Relaxed structures: P-1 Mg2V2O7(001) on P-3m1 BaMg2As2(0001)

4 cells of Mg2V2O7(001) on 6 of BaMg2As2(0001), with [1-10] along [1-100]; the film is strained by +4.0% and −4.7% in the plane and −0.1% along its normal. The learned potential PET-MAD placed the film on the substrate, for up to three pairs of terminations. DFT then relaxed up to 6 Å on each side of the interface, with the rest of the substrate held and the rest of the film rigid, and the same atoms of each slab alone.

The interface (36 As, 18 Ba, 68 Mg, 112 O and 32 V atoms), relaxed in r2SCAN+rVV10:
266
Lattice="0 7.7389 0 -13.4041 0 0 0 0 56" pbc="T T F"
Mg -11.175 1.292 6.792
Mg -6.707 1.292 6.792
Mg -2.239 1.292 6.792
Mg -8.941 5.161 6.792
Mg -4.473 5.161 6.792
Mg -0.004 5.161 6.792
As -8.939 2.58 7.368
As -4.471 2.58 7.368
As -0.003 2.58 7.368
As -11.173 6.449 7.368
As -6.705 6.449 7.368
As -2.237 6.449 7.368
Ba -13.402 0.005 9.566
Ba -8.934 0.005 9.566
Ba -4.466 0.005 9.566
Ba -11.168 3.874 9.566
Ba -6.7 3.874 9.566
Ba -2.232 3.874 9.566
As -11.17 1.29 11.671
As -6.702 1.29 11.671
As -2.234 1.29 11.671
As -8.936 5.159 11.671
As -4.468 5.159 11.671
As 0 5.159 11.671
Mg -8.936 2.58 12.47
Mg -4.468 2.58 12.47
Mg 0 2.58 12.47
Mg -11.17 6.449 12.47
Mg -6.702 6.449 12.47
Mg -2.234 6.449 12.47
Mg -11.17 1.29 14.367
Mg -6.702 1.29 14.367
Mg -2.234 1.29 14.367
Mg -8.936 5.159 14.367
Mg -4.468 5.159 14.367
Mg 0 5.159 14.367
As -8.936 2.58 15.166
As -4.468 2.58 15.166
As 0 2.58 15.166
As -11.17 6.449 15.166
As -6.702 6.449 15.166
As -2.234 6.449 15.166
Ba -8.936 0 17.283
Ba -4.468 0 17.283
Ba 0 0 17.283
Ba -11.17 3.869 17.283
Ba -6.702 3.869 17.283
Ba -2.234 3.869 17.283
As -11.17 1.29 19.4
As -6.702 1.29 19.4
As -2.234 1.29 19.4
As -8.936 5.159 19.4
As -4.468 5.159 19.4
As 0 5.159 19.4
Mg -8.936 2.58 20.199
Mg -4.468 2.58 20.199
Mg 0 2.58 20.199
Mg -11.17 6.449 20.199
Mg -6.702 6.449 20.199
Mg -2.234 6.449 20.199
Mg -11.17 1.29 22.096
Mg -6.702 1.29 22.096
Mg -2.234 1.29 22.096
Mg -8.936 5.159 22.096
Mg -4.468 5.159 22.096
Mg 0 5.159 22.096
As -8.936 2.58 22.894
As -4.468 2.58 22.894
As 0 2.58 22.894
As -11.17 6.449 22.894
As -6.702 6.449 22.894
As -2.234 6.449 22.894
Ba -11.15 3.902 24.908
Ba -0.038 7.733 24.922
Ba -8.896 7.699 24.997
Ba -2.274 3.832 25.056
Ba -6.712 3.899 25.144
Ba -4.444 0.061 25.195
As -11.16 1.208 26.755
As -0.011 5.097 26.86
As -9.114 5.212 27.255
As -2.037 1.299 27.386
As -6.781 1.382 27.374
As -4.425 5.249 27.419
Mg -13.048 2.635 27.709
Mg -9.176 2.594 27.703
Mg -11.507 6.562 27.836
Mg -2.031 6.397 27.872
Mg -6.828 6.461 27.948
Mg -4.378 2.61 28.226
O -12.453 2.53 29.693
O -9.531 2.457 29.662
O -2.9 2.954 29.844
O -1.889 6.336 29.886
O -12.422 6.458 29.852
O -6.319 6.495 29.86
O -5.476 2.705 30.107
Mg -4.281 6.191 30.141
Mg -1.059 2.222 30.236
Mg -7.448 2.299 30.222
O -9.013 6.45 30.521
V -10.965 2.473 30.578
Mg -10.774 5.67 30.708
V -0.495 6.75 30.746
V -4.107 3.163 30.991
V -7.496 6.893 31.027
O -0.674 0.605 31.319
O -7.488 0.783 31.524
O -10.89 3.87 31.563
O -4.216 4.759 31.567
O -4.333 7.599 31.556
O -10.832 1.121 31.675
O -7.773 3.666 31.653
O -1.091 3.388 31.84
O -0.536 6.005 32.36
O -3.759 2.324 32.524
O -11.26 6.31 32.481
O -7.056 6.149 32.579
V -4.089 0.608 33.003
V -10.923 0.079 33.1
V -0.802 4.387 33.106
V -7.468 4.456 33.058
Mg -0.735 0.161 33.612
Mg -10.842 4.221 33.621
Mg -7.41 0.225 33.705
Mg -4.095 4.091 33.723
O -6.11 3.765 33.848
O -2.737 7.649 33.791
O -12.8 3.839 33.915
O -9.416 7.691 33.887
O -12.231 0.678 34.017
O -5.494 0.696 33.955
O -8.9 4.606 33.968
O -2.19 4.56 34.075
O -7.789 1.834 34.917
O -1.117 1.827 34.872
O -4.463 5.727 34.885
O -11.121 5.73 34.976
O -10.548 2.614 35.099
O -0.519 6.462 35.125
O -3.895 2.594 35.198
O -7.238 6.478 35.204
Mg -12.615 2.352 35.366
Mg -5.913 2.352 35.366
Mg -9.264 6.222 35.366
Mg -2.562 6.222 35.366
V -9.175 1.957 35.916
V -2.473 1.957 35.916
V -12.526 5.826 35.916
V -5.824 5.826 35.916
O -9.435 0.31 36.614
O -2.732 0.31 36.614
O -12.786 4.179 36.614
O -6.083 4.179 36.614
O -8.777 2.884 37.215
O -2.075 2.884 37.215
O -12.128 6.753 37.215
O -5.426 6.753 37.215
O -12.727 1.795 37.346
O -6.025 1.795 37.346
O -9.376 5.664 37.346
O -2.674 5.664 37.346
V -12.684 3.306 38.186
V -5.982 3.306 38.186
V -9.333 7.175 38.186
V -2.631 7.175 38.186
Mg -12.617 0.269 38.646
Mg -5.915 0.269 38.646
Mg -9.265 4.138 38.646
Mg -2.563 4.138 38.646
O -11.184 3.606 38.845
O -4.482 3.606 38.845
O -7.833 7.475 38.845
O -1.131 7.475 38.845
O -10.572 0.309 39.138
O -3.87 0.309 39.138
O -7.221 4.179 39.138
O -0.519 4.179 39.138
O -12.883 1.958 39.888
O -6.181 1.958 39.888
O -9.532 5.827 39.888
O -2.83 5.827 39.888
O -8.921 2.529 40.181
O -2.219 2.529 40.181
O -12.272 6.399 40.181
O -5.57 6.399 40.181
Mg -10.839 1.997 40.378
Mg -4.137 1.997 40.378
Mg -7.488 5.866 40.378
Mg -0.786 5.866 40.378
V -7.421 2.828 40.842
V -0.719 2.828 40.842
V -10.772 6.697 40.842
V -4.07 6.697 40.842
O -10.731 0.47 41.68
O -4.029 0.47 41.68
O -7.38 4.34 41.68
O -0.678 4.34 41.68
O -11.33 3.246 41.813
O -4.628 3.246 41.813
O -7.979 7.116 41.813
O -1.277 7.116 41.813
O -7.317 1.952 42.41
O -0.615 1.952 42.41
O -10.668 5.822 42.41
O -3.966 5.822 42.41
V -7.581 0.307 43.109
V -0.879 0.307 43.109
V -10.932 4.176 43.109
V -4.23 4.176 43.109
Mg -7.491 3.787 43.662
Mg -0.789 3.787 43.662
Mg -10.842 7.656 43.662
Mg -4.14 7.656 43.662
O -9.531 3.555 43.872
O -2.829 3.555 43.872
O -12.882 7.424 43.872
O -6.181 7.424 43.872
O -8.937 0.413 44.129
O -2.235 0.413 44.129
O -12.288 4.282 44.129
O -5.586 4.282 44.129
O -11.207 1.532 44.942
O -4.505 1.532 44.942
O -7.856 5.401 44.942
O -1.154 5.401 44.942
O -7.321 2.303 45.121
O -0.619 2.303 45.121
O -10.672 6.173 45.121
O -3.97 6.173 45.121
Mg -9.331 2.071 45.422
Mg -2.628 2.071 45.422
Mg -12.682 5.941 45.422
Mg -5.979 5.941 45.422
V -12.638 1.619 45.869
V -5.936 1.619 45.869
V -9.287 5.488 45.869
V -2.585 5.488 45.869
O -9.608 3.864 46.55
O -2.906 3.864 46.55
O -12.959 7.734 46.55
O -6.257 7.734 46.55
O -12.306 2.505 47.193
O -5.604 2.505 47.193
O -8.955 6.374 47.193
O -2.253 6.374 47.193
O -9.231 1.588 47.637
O -2.529 1.588 47.637
O -12.582 5.457 47.637
O -5.88 5.457 47.637
V -9.32 3.199 48.219
V -2.618 3.199 48.219
V -12.671 7.068 48.219
V -5.969 7.068 48.219
Mg -12.587 3.771 48.6
Mg -5.885 3.771 48.6
Mg -9.236 7.641 48.6
Mg -2.534 7.641 48.6
O -7.86 3.628 48.923
O -1.158 3.628 48.923
O -11.211 7.498 48.923
O -4.509 7.498 48.923
O -10.653 3.535 49.178
O -3.951 3.535 49.178
O -7.302 7.405 49.178
O -0.6 7.405 49.178

The strained slab of P-1 Mg2V2O7(001) alone (32 Mg, 112 O and 32 V atoms), relaxed in r2SCAN+rVV10:
176
Lattice="0 7.7389 0 -13.4041 0 0 0 0 33.6" pbc="T T F"
O -9.467 2.604 7.135
O -2.765 2.604 7.135
O -12.818 6.474 7.135
O -6.116 6.474 7.135
O -12.257 2.526 7.399
O -5.555 2.526 7.399
O -8.906 6.397 7.399
O -2.204 6.396 7.399
Mg -7.532 2.371 7.713
Mg -0.83 2.371 7.713
Mg -10.883 6.241 7.713
Mg -4.181 6.241 7.713
V -10.793 2.947 8.102
V -4.091 2.947 8.102
V -7.442 6.817 8.103
V -0.74 6.817 8.103
O -7.524 0.691 8.687
O -0.823 0.691 8.687
O -10.876 4.56 8.686
O -4.173 4.56 8.686
O -7.828 3.639 9.117
O -1.125 3.639 9.117
O -11.179 7.508 9.118
O -4.477 7.508 9.118
O -10.519 2.274 9.768
O -3.817 2.274 9.768
O -7.168 6.144 9.768
O -0.466 6.144 9.768
V -10.839 0.648 10.448
V -4.137 0.648 10.448
V -7.488 4.518 10.447
V -0.785 4.518 10.447
Mg -7.438 0.203 10.901
Mg -0.736 0.203 10.901
Mg -10.789 4.072 10.901
Mg -4.087 4.072 10.901
O -12.798 3.839 11.188
O -6.096 3.839 11.188
O -9.447 7.709 11.188
O -2.744 7.709 11.189
O -12.265 0.739 11.38
O -5.564 0.739 11.38
O -8.915 4.609 11.379
O -2.212 4.609 11.379
O -7.827 1.867 12.175
O -1.125 1.867 12.175
O -11.178 5.736 12.175
O -4.476 5.736 12.175
O -10.592 2.593 12.452
O -3.89 2.593 12.452
O -7.241 6.462 12.452
O -0.539 6.462 12.452
Mg -12.624 2.36 12.651
Mg -5.922 2.36 12.651
Mg -9.273 6.229 12.651
Mg -2.571 6.229 12.651
V -9.183 1.964 13.201
V -2.481 1.964 13.201
V -12.534 5.833 13.201
V -5.832 5.833 13.201
O -9.443 0.317 13.899
O -2.741 0.317 13.899
O -12.794 4.187 13.899
O -6.092 4.187 13.899
O -8.786 2.891 14.5
O -2.084 2.891 14.5
O -12.137 6.761 14.5
O -5.435 6.761 14.5
O -12.735 1.802 14.631
O -6.033 1.802 14.631
O -9.384 5.672 14.631
O -2.682 5.672 14.631
V -12.693 3.313 15.471
V -5.991 3.313 15.471
V -9.342 7.182 15.471
V -2.64 7.182 15.471
Mg -12.625 0.276 15.931
Mg -5.923 0.276 15.931
Mg -9.274 4.145 15.931
Mg -2.572 4.145 15.931
O -11.192 3.613 16.13
O -4.49 3.613 16.13
O -7.841 7.483 16.13
O -1.139 7.483 16.13
O -10.581 0.316 16.423
O -3.879 0.316 16.423
O -7.23 4.186 16.423
O -0.528 4.186 16.423
O -12.892 1.965 17.173
O -6.19 1.965 17.173
O -9.541 5.834 17.173
O -2.839 5.834 17.173
O -8.93 2.536 17.466
O -2.228 2.536 17.466
O -12.281 6.406 17.466
O -5.579 6.406 17.466
Mg -10.848 2.004 17.663
Mg -4.146 2.004 17.663
Mg -7.497 5.873 17.663
Mg -0.794 5.873 17.663
V -7.43 2.835 18.127
V -0.728 2.835 18.127
V -10.781 6.705 18.127
V -4.079 6.705 18.127
O -10.74 0.477 18.965
O -4.038 0.477 18.965
O -7.389 4.347 18.965
O -0.687 4.347 18.965
O -11.338 3.253 19.097
O -4.636 3.253 19.097
O -7.987 7.123 19.097
O -1.285 7.123 19.097
O -7.326 1.96 19.695
O -0.624 1.96 19.695
O -10.677 5.829 19.695
O -3.975 5.829 19.695
V -7.589 0.314 20.394
V -0.887 0.314 20.394
V -10.94 4.184 20.394
V -4.238 4.184 20.394
Mg -7.499 3.794 20.947
Mg -0.797 3.794 20.947
Mg -10.85 7.664 20.947
Mg -4.148 7.664 20.947
O -9.54 3.562 21.157
O -2.838 3.562 21.157
O -12.891 7.432 21.157
O -6.189 7.432 21.157
O -8.945 0.42 21.414
O -2.243 0.42 21.414
O -12.296 4.289 21.414
O -5.594 4.289 21.414
O -11.216 1.539 22.227
O -4.513 1.539 22.227
O -7.864 5.409 22.227
O -1.162 5.409 22.227
O -7.329 2.31 22.406
O -0.627 2.31 22.406
O -10.68 6.18 22.406
O -3.978 6.18 22.406
Mg -9.339 2.079 22.707
Mg -2.637 2.079 22.707
Mg -12.69 5.948 22.707
Mg -5.988 5.948 22.707
V -12.646 1.626 23.153
V -5.944 1.626 23.153
V -9.295 5.495 23.153
V -2.593 5.495 23.153
O -12.967 0.002 23.835
O -6.265 0.002 23.835
O -9.616 3.871 23.835
O -2.914 3.871 23.835
O -12.314 2.512 24.478
O -5.612 2.512 24.478
O -8.963 6.381 24.478
O -2.261 6.381 24.478
O -9.24 1.595 24.922
O -2.538 1.595 24.922
O -12.591 5.465 24.922
O -5.889 5.465 24.922
V -9.329 3.206 25.503
V -2.627 3.206 25.503
V -12.68 7.076 25.503
V -5.978 7.076 25.503
Mg -12.596 3.779 25.885
Mg -5.894 3.779 25.885
Mg -9.245 7.648 25.885
Mg -2.543 7.648 25.885
O -7.869 3.636 26.208
O -1.167 3.636 26.208
O -11.22 7.505 26.208
O -4.518 7.505 26.208
O -10.662 3.543 26.463
O -3.959 3.543 26.463
O -7.31 7.412 26.463
O -0.609 7.412 26.463
